Relaxed structures from a DFT study of SiF2 adsorbed on Si0.5Ge0.5(100)-(2×1), with one H on each dimer atom

They can include metastable forms and reference structures, such as a clean host or a free molecule. Learned potentials proposed many of the starting structures, and made any amorphous part.

A slab (F2Ge28H24Si29), relaxed in r2SCAN+rVV10 with the first 32 atoms held:
83
Lattice="11.0667 0 0 0 11.0667 0 0 0 28" pbc="T T F"
H 3.598 0.842 5.015
H 9.121 0.841 5.006
H 4.704 1.916 5.021
H 10.257 1.954 5.036
H 0.807 3.582 5.037
H 6.372 3.599 5.017
H 1.93 4.685 5.029
H 7.483 4.721 5.046
H 9.133 6.326 5.044
H 3.584 6.371 5
H 4.724 7.489 5.036
H 10.237 7.505 5.044
H 0.831 9.102 5.049
H 6.342 9.119 5.042
H 1.928 10.234 5.017
H 7.467 10.225 5.018
Ge 2.767 0 5.959
Ge 8.3 0 5.959
Si 0 2.767 5.959
Ge 5.533 2.767 5.959
Ge 2.767 5.533 5.959
Si 8.3 5.533 5.959
Si 0 8.3 5.959
Si 5.533 8.3 5.959
Si 1.383 1.383 7.343
Ge 6.917 1.383 7.343
Si 4.15 4.15 7.343
Ge 9.683 4.15 7.343
Si 1.383 6.917 7.343
Si 6.917 6.917 7.343
Ge 4.15 9.683 7.343
Ge 9.683 9.683 7.343
Si 2.726 2.805 8.675
Si 0.05 5.512 8.703
Ge 5.535 5.536 8.72
Ge 2.754 8.28 8.74
Si 8.257 8.304 8.691
Si 5.549 11.047 8.717
Ge 11.062 0.044 8.76
Ge 8.331 2.74 8.784
Ge 4.118 1.384 9.99
Ge 9.665 6.899 9.987
Si 1.368 4.127 10.133
Si 6.932 4.16 10.057
Si 1.399 9.704 10.055
Si 9.704 1.39 10.226
Ge 4.172 6.932 10.217
Ge 6.905 9.667 10.174
Ge 5.541 2.772 11.368
Si 8.281 5.538 11.355
Ge 11.056 8.325 11.361
Si 2.771 11.053 11.363
Si 0.03 2.752 11.564
Ge 2.743 5.499 11.596
Si 5.536 8.319 11.655
Ge 8.326 11.062 11.65
Si 1.446 1.287 12.811
Ge 9.628 4.21 12.837
Si 6.977 6.827 12.843
Ge 4.229 4.091 12.932
Ge 1.313 6.991 12.911
Si 9.792 9.623 12.913
Si 4.082 9.787 12.863
Ge 6.815 1.436 12.958
Ge 8.869 7.715 14.028
Si 4.951 0.5 14.126
Ge 3.226 2.214 14.12
Si 6.066 5.071 14.123
Si 10.582 5.994 14.104
Ge 2.269 8.876 14.136
Si 0.516 10.593 14.083
Ge 7.778 3.318 14.17
H 5.719 5.487 15.513
H 10.885 5.633 15.519
F 6.04 8.708 15.456
F 7.792 10.472 15.528
H 0.164 11.008 15.472
H 5.219 0.172 15.55
H 2.795 2.564 15.553
H 8.198 2.986 15.61
H 8.464 8.053 15.557
H 2.657 8.522 15.579
Si 7.268 9.204 16.401
